Relaxed structures: I41md NbAs(101) on F-43m InAs(110)

5 cells of NbAs(101) on 4 of InAs(110), with [15-1] along [1-1-1]; the film is strained by −0.3% and −0.3% in the plane and +0.4% along its normal. The learned potential PET-MAD placed the film on the substrate, for up to three pairs of terminations. DFT then relaxed up to 6 Å on each side of the interface, with the rest of the substrate held and the rest of the film rigid, and the same atoms of each slab alone.

The interface (84 As, 44 In and 40 Nb atoms), relaxed in r2SCAN+rVV10:
168
Lattice="8.6093 6.0877 0 -8.6093 6.0877 0 0 0 50.4" pbc="T T F"
As -2.147 1.722 7.311
As 2.158 1.722 7.311
As -2.147 7.81 7.311
As 2.158 7.81 7.311
In 0.003 0.433 8.043
In -4.302 6.521 8.043
In 0.003 6.521 8.043
In 4.307 6.521 8.043
In -2.143 3.034 9.622
In 2.162 3.034 9.622
In -2.143 9.122 9.622
In 2.162 9.122 9.622
As -4.296 4.554 9.745
As 0.009 4.555 9.745
As 4.314 4.554 9.745
As 0.009 10.642 9.745
As -2.148 1.553 11.838
As 2.156 1.553 11.838
As -2.148 7.641 11.838
As 2.156 7.641 11.838
In 0.003 0.021 11.897
In -4.301 6.109 11.897
In 0.003 6.109 11.897
In 4.308 6.109 11.897
In -2.152 3.044 14.014
In 2.152 3.044 14.014
As -4.305 4.566 14.014
As 0 4.566 14.014
As 4.305 4.566 14.014
In -2.152 9.132 14.014
In 2.152 9.132 14.014
As 0 10.653 14.014
In 0 0 16.166
As -2.152 1.522 16.166
As 2.152 1.522 16.166
In -4.305 6.088 16.166
In 0 6.088 16.166
In 4.305 6.088 16.166
As -2.152 7.61 16.166
As 2.152 7.61 16.166
In -2.152 3.044 18.319
In 2.152 3.044 18.319
As -4.305 4.566 18.319
As 0 4.566 18.319
As 4.305 4.566 18.319
In -2.152 9.132 18.319
In 2.152 9.132 18.319
As 0 10.653 18.319
In 0 0 20.471
As -2.152 1.522 20.471
As 2.152 1.522 20.471
In -4.305 6.088 20.471
In 0 6.088 20.471
In 4.305 6.088 20.471
As -2.152 7.61 20.471
As 2.152 7.61 20.471
In -2.152 3.044 22.623
In 2.152 3.044 22.623
As -4.305 4.566 22.623
As 0 4.566 22.623
As 4.305 4.566 22.623
In -2.152 9.132 22.623
In 2.152 9.132 22.623
As 0 10.653 22.623
In -4.288 6.273 24.602
In 0.032 0.042 24.727
In -0.067 6.192 24.656
As 2.194 7.506 24.674
As 6.441 7.57 24.82
As 2.146 1.644 24.934
In 4.328 5.941 24.852
As -2.17 7.763 24.896
As -4.193 4.476 26.49
As 0.033 10.33 26.591
As 0.024 4.541 26.686
In 2.334 8.909 26.874
In -2.05 2.947 27.047
In -2.425 9.318 27.145
In 2.317 3.252 27.173
As 4.273 4.995 27.287
In -4.625 5.945 28.52
In -0.772 6.156 28.504
In 0.169 11.917 28.561
In 3.499 8.331 29.344
As 2.008 2.137 29.648
As -1.676 2.123 29.667
As -2.994 8.205 29.653
As 0.538 8.183 29.774
As -6.528 4.869 30.562
As -3.179 4.854 30.623
As 3.74 4.943 30.59
As -1.432 10.978 30.611
As 0.258 4.846 30.665
Nb 0.259 0.758 31.118
Nb -4.846 6.87 31.107
Nb -1.395 6.785 31.207
Nb 5.402 6.756 31.234
Nb 2 6.679 31.342
Nb 2.022 3.474 31.928
Nb -3.142 9.566 31.925
Nb -4.869 3.484 32.035
Nb -1.458 3.451 31.978
Nb 0.301 9.563 31.983
As -1.426 1.111 33.095
As -6.596 7.207 33.067
As -3.158 7.219 33.097
As 3.738 7.229 33.144
As 0.261 7.226 33.151
As -3.153 3.931 33.933
As 0.285 3.918 33.899
As 3.737 3.924 33.889
As -1.428 10.014 33.905
As 2.005 10.022 33.926
Nb -4.88 5.819 34.481
Nb -1.441 5.807 34.496
Nb 2.009 5.802 34.5
Nb 5.458 5.801 34.491
Nb 0.291 11.902 34.485
Nb -1.43 2.524 35.305
Nb 2.014 2.528 35.292
Nb -3.156 8.619 35.304
Nb 0.286 8.623 35.327
Nb 3.731 8.622 35.328
As -6.6 6.245 36.422
As -3.156 6.245 36.422
As 0.288 6.245 36.422
As 3.732 6.245 36.422
As 7.175 6.245 36.422
As -3.155 2.955 37.245
As 0.289 2.955 37.245
As 3.733 2.955 37.245
As -1.433 9.043 37.245
As 2.011 9.043 37.245
Nb -4.877 4.837 37.814
Nb -1.434 4.837 37.814
Nb 2.01 4.837 37.814
Nb 5.454 4.837 37.814
Nb 0.288 10.925 37.814
Nb -1.432 1.553 38.65
Nb 2.011 1.553 38.65
Nb -3.154 7.641 38.65
Nb 0.289 7.641 38.65
Nb 3.733 7.641 38.65
As -6.602 5.248 39.717
As -3.158 5.248 39.717
As 0.285 5.248 39.717
As 3.729 5.248 39.717
As 7.173 5.248 39.717
As 0.29 1.964 40.632
As -4.875 8.052 40.632
As -1.432 8.052 40.632
As 2.012 8.052 40.632
As 5.456 8.052 40.632
Nb -4.877 3.902 41.18
Nb -1.434 3.902 41.18
Nb 2.01 3.901 41.18
Nb 5.454 3.901 41.18
Nb 0.288 9.989 41.18
Nb -6.596 6.519 41.865
Nb -3.152 6.519 41.865
Nb 0.291 6.519 41.865
Nb 3.735 6.519 41.865
Nb 7.179 6.519 41.865
As -3.171 4.367 43.142
As 0.273 4.367 43.142
As 3.717 4.367 43.142
As -1.449 10.455 43.142
As 1.995 10.455 43.142

The strained slab of I41md NbAs(101) alone (40 As and 40 Nb atoms), relaxed in r2SCAN+rVV10:
80
Lattice="8.6093 6.0877 0 -8.6093 6.0877 0 0 0 25.6" pbc="T T F"
As -6.594 4.917 6.558
As -3.15 4.917 6.558
As 0.293 4.917 6.558
As 3.737 4.917 6.558
As -1.429 11.005 6.558
Nb 0.293 0.646 7.188
Nb -4.872 6.734 7.188
Nb -1.429 6.734 7.188
Nb 2.015 6.734 7.188
Nb 5.459 6.734 7.188
Nb -4.872 3.541 7.929
Nb -1.429 3.54 7.929
Nb 2.015 3.541 7.929
Nb -3.15 9.628 7.929
Nb 0.293 9.628 7.929
As -1.429 1.166 9.009
As -6.594 7.254 9.009
As -3.151 7.254 9.009
As 0.293 7.254 9.009
As 3.737 7.254 9.009
As -3.15 3.952 9.853
As 0.293 3.952 9.853
As 3.737 3.952 9.853
As -1.429 10.04 9.853
As 2.015 10.04 9.853
Nb -4.872 5.839 10.396
Nb -1.429 5.839 10.396
Nb 2.015 5.839 10.396
Nb 5.459 5.839 10.396
Nb 0.293 11.927 10.396
Nb -1.428 2.542 11.225
Nb 2.015 2.542 11.225
Nb -3.15 8.63 11.225
Nb 0.293 8.63 11.225
Nb 3.737 8.63 11.225
As -6.595 6.263 12.335
As -3.151 6.263 12.335
As 0.293 6.263 12.335
As 3.736 6.263 12.335
As 7.18 6.263 12.335
As -3.15 2.973 13.159
As 0.294 2.973 13.159
As 3.737 2.973 13.159
As -1.428 9.061 13.159
As 2.016 9.061 13.159
Nb -4.873 4.855 13.727
Nb -1.429 4.855 13.727
Nb 2.015 4.855 13.727
Nb 5.459 4.855 13.727
Nb 0.293 10.943 13.727
Nb -1.428 1.571 14.563
Nb 2.016 1.571 14.563
Nb -3.149 7.659 14.563
Nb 0.294 7.659 14.563
Nb 3.738 7.659 14.563
As -6.597 5.267 15.63
As -3.154 5.266 15.63
As 0.29 5.266 15.63
As 3.734 5.266 15.63
As 7.177 5.266 15.63
As 0.295 1.982 16.545
As -4.871 8.07 16.545
As -1.427 8.07 16.545
As 2.017 8.07 16.545
As 5.46 8.07 16.545
Nb -4.872 3.92 17.093
Nb -1.429 3.92 17.093
Nb 2.015 3.92 17.093
Nb 5.459 3.92 17.093
Nb 0.293 10.007 17.093
Nb -6.591 6.537 17.778
Nb -3.147 6.537 17.778
Nb 0.296 6.537 17.778
Nb 3.74 6.537 17.778
Nb 7.184 6.537 17.778
As -3.166 4.385 19.055
As 0.278 4.385 19.055
As 3.721 4.385 19.055
As -1.444 10.473 19.055
As 2 10.473 19.055

The interface (84 As, 44 In and 40 Nb atoms), relaxed in r2SCAN+rVV10:
168
Lattice="8.6093 6.0877 0 -8.6093 6.0877 0 0 0 50.4" pbc="T T F"
As -2.147 1.722 7.418
As 2.158 1.722 7.418
As -2.147 7.81 7.418
As 2.158 7.81 7.418
In 0.003 0.433 8.151
In -4.302 6.521 8.151
In 0.003 6.521 8.151
In 4.307 6.521 8.151
In -2.143 3.034 9.73
In 2.162 3.034 9.73
In -2.143 9.122 9.73
In 2.162 9.122 9.73
As -4.296 4.554 9.852
As 0.009 4.555 9.852
As 4.314 4.554 9.852
As 0.009 10.642 9.852
As -2.148 1.553 11.945
As 2.156 1.553 11.945
As -2.148 7.641 11.945
As 2.156 7.641 11.945
In 0.003 0.021 12.004
In -4.301 6.109 12.004
In 0.003 6.109 12.004
In 4.308 6.109 12.004
In -2.152 3.044 14.122
In 2.152 3.044 14.122
As -4.305 4.566 14.122
As 0 4.566 14.122
As 4.305 4.566 14.122
In -2.152 9.132 14.122
In 2.152 9.132 14.122
As 0 10.653 14.122
In 0 0 16.274
As -2.152 1.522 16.274
As 2.152 1.522 16.274
In -4.305 6.088 16.274
In 0 6.088 16.274
In 4.305 6.088 16.274
As -2.152 7.61 16.274
As 2.152 7.61 16.274
In -2.152 3.044 18.426
In 2.152 3.044 18.426
As -4.305 4.566 18.426
As 0 4.566 18.426
As 4.305 4.566 18.426
In -2.152 9.132 18.426
In 2.152 9.132 18.426
As 0 10.653 18.426
In 0 0 20.579
As -2.152 1.522 20.579
As 2.152 1.522 20.579
In -4.305 6.088 20.579
In 0 6.088 20.579
In 4.305 6.088 20.579
As -2.152 7.61 20.579
As 2.152 7.61 20.579
In -2.152 3.044 22.731
In 2.152 3.044 22.731
As -4.305 4.566 22.731
As 0 4.566 22.731
As 4.305 4.566 22.731
In -2.152 9.132 22.731
In 2.152 9.132 22.731
As 0 10.653 22.731
As -6.466 7.543 24.812
As -2.144 7.544 24.812
In 4.305 6.033 24.933
In -4.305 6.058 24.902
In 0.049 6.102 24.884
In 8.56 6.101 24.884
As 2.196 7.628 24.89
As 6.413 7.628 24.89
In -2.248 3.226 26.928
In 2.248 9.313 26.928
In 2.102 2.914 26.968
As 4.305 4.364 27.024
As 0.047 4.505 26.988
In -2.102 9 26.97
As -0.047 10.591 26.988
As -4.305 4.824 27.236
As 2.281 7.535 28.849
As 6.331 7.536 28.848
As -6.736 7.38 29.023
As -1.872 7.376 29.024
In 4.306 5.9 29.131
In 0.265 5.875 29.208
In -0.261 11.964 29.206
In -4.305 6.244 29.693
As -2.532 2.402 31.012
As 1.033 2.412 31.013
As -1.026 8.498 31.012
As 2.539 8.49 31.012
As -4.301 8.673 31.04
As 0.839 5.721 31.816
As 7.777 5.721 31.816
As 4.308 5.754 31.786
As -6.032 5.673 31.894
As -2.569 5.674 31.894
Nb -4.301 3.793 32.328
Nb -0.829 3.796 32.343
Nb 0.836 9.883 32.343
Nb 2.61 3.848 32.465
Nb -2.603 9.935 32.465
Nb 0.89 1.034 33.21
Nb -4.301 7.137 33.214
Nb -0.882 7.122 33.211
Nb 2.573 7.113 33.174
Nb 6.044 7.113 33.174
As -2.575 3.372 34.292
As 0.858 3.377 34.329
As -0.851 9.465 34.329
As 2.582 9.46 34.292
As 4.308 3.381 34.358
As 0.861 6.663 35.136
As 4.309 6.665 35.127
As 7.756 6.663 35.136
As -6.013 6.661 35.151
As -2.588 6.66 35.151
Nb -4.301 4.765 35.687
Nb -0.864 4.779 35.69
Nb 2.58 4.786 35.701
Nb 6.037 4.786 35.701
Nb 0.872 10.866 35.69
Nb -2.579 1.98 36.524
Nb 0.865 1.98 36.524
Nb -4.3 8.067 36.524
Nb -0.857 8.067 36.524
Nb 2.587 8.067 36.524
As -6.024 4.344 37.635
As -2.58 4.344 37.635
As 0.864 4.344 37.635
As 4.307 4.344 37.635
As -0.858 10.432 37.635
As -0.857 1.628 38.466
As -6.023 7.716 38.466
As -2.579 7.716 38.466
As 0.865 7.716 38.466
As 4.309 7.715 38.466
Nb -7.743 5.808 38.938
Nb -4.3 5.808 38.938
Nb -0.856 5.808 38.938
Nb 2.588 5.808 38.938
Nb 6.032 5.808 38.938
Nb -2.579 2.978 39.91
Nb 0.865 2.978 39.91
Nb -4.301 9.066 39.91
Nb -0.857 9.066 39.91
Nb 2.587 9.066 39.91
As -6.022 5.421 40.789
As -2.578 5.421 40.789
As 0.866 5.42 40.789
As 4.309 5.42 40.789
As -0.856 11.508 40.789
As -0.856 2.563 41.979
As 2.587 2.563 41.979
As -2.578 8.651 41.979
As 0.866 8.651 41.979
As 4.309 8.651 41.979
Nb -7.743 6.595 42.302
Nb -4.299 6.595 42.302
Nb -0.856 6.595 42.302
Nb 2.588 6.595 42.302
Nb 6.032 6.595 42.302
Nb -6.026 4.352 42.995
Nb -2.582 4.352 42.995
Nb 0.861 4.352 42.995
Nb 4.305 4.351 42.995
Nb -0.86 10.439 42.995

The strained slab of I41md NbAs(101) alone (40 As and 40 Nb atoms), relaxed in r2SCAN+rVV10:
80
Lattice="8.6093 6.0877 0 -8.6093 6.0877 0 0 0 25.6" pbc="T T F"
As -2.576 2.284 6.826
As 0.867 2.283 6.826
As -4.298 8.371 6.826
As -0.854 8.371 6.826
As 2.589 8.371 6.826
As -6.019 5.656 7.62
As -2.575 5.656 7.62
As 0.868 5.656 7.62
As 4.312 5.656 7.62
As 7.756 5.656 7.62
Nb -4.297 3.748 8.172
Nb -0.854 3.748 8.172
Nb 2.59 3.748 8.172
Nb -2.576 9.835 8.172
Nb 0.868 9.835 8.172
Nb 0.868 0.968 8.979
Nb -4.297 7.055 8.979
Nb -0.854 7.055 8.979
Nb 2.59 7.055 8.979
Nb 6.034 7.055 8.979
As -2.575 3.34 10.118
As 0.868 3.34 10.118
As 4.312 3.34 10.118
As -0.854 9.428 10.118
As 2.59 9.428 10.118
As -6.019 6.638 10.966
As -2.575 6.638 10.966
As 0.868 6.638 10.966
As 4.312 6.638 10.966
As 7.756 6.638 10.966
Nb -4.298 4.749 11.52
Nb -0.854 4.749 11.52
Nb 2.59 4.749 11.52
Nb 6.034 4.749 11.52
Nb 0.868 10.837 11.52
Nb -2.575 1.954 12.349
Nb 0.869 1.954 12.349
Nb -4.297 8.042 12.349
Nb -0.853 8.042 12.349
Nb 2.591 8.042 12.349
As -6.02 4.319 13.46
As -2.577 4.319 13.46
As 0.867 4.319 13.46
As 4.311 4.319 13.46
As -0.855 10.406 13.46
As -0.854 1.602 14.291
As -6.019 7.69 14.291
As -2.575 7.69 14.291
As 0.868 7.69 14.291
As 4.312 7.69 14.291
Nb -7.74 5.782 14.763
Nb -4.296 5.782 14.763
Nb -0.852 5.782 14.763
Nb 2.591 5.782 14.763
Nb 6.035 5.782 14.763
Nb -2.575 2.952 15.734
Nb 0.868 2.952 15.734
Nb -4.297 9.04 15.734
Nb -0.853 9.04 15.734
Nb 2.59 9.04 15.734
As -6.018 5.395 16.614
As -2.575 5.395 16.614
As 0.869 5.395 16.614
As 4.313 5.395 16.614
As -0.853 11.483 16.614
As -0.853 2.538 17.803
As 2.591 2.538 17.803
As -2.575 8.625 17.803
As 0.869 8.625 17.803
As 4.313 8.625 17.803
Nb -7.74 6.57 18.127
Nb -4.296 6.57 18.127
Nb -0.852 6.57 18.127
Nb 2.592 6.57 18.127
Nb 6.035 6.57 18.127
Nb -6.022 4.326 18.819
Nb -2.579 4.326 18.819
Nb 0.865 4.326 18.819
Nb 4.309 4.326 18.819
Nb -0.857 10.414 18.819
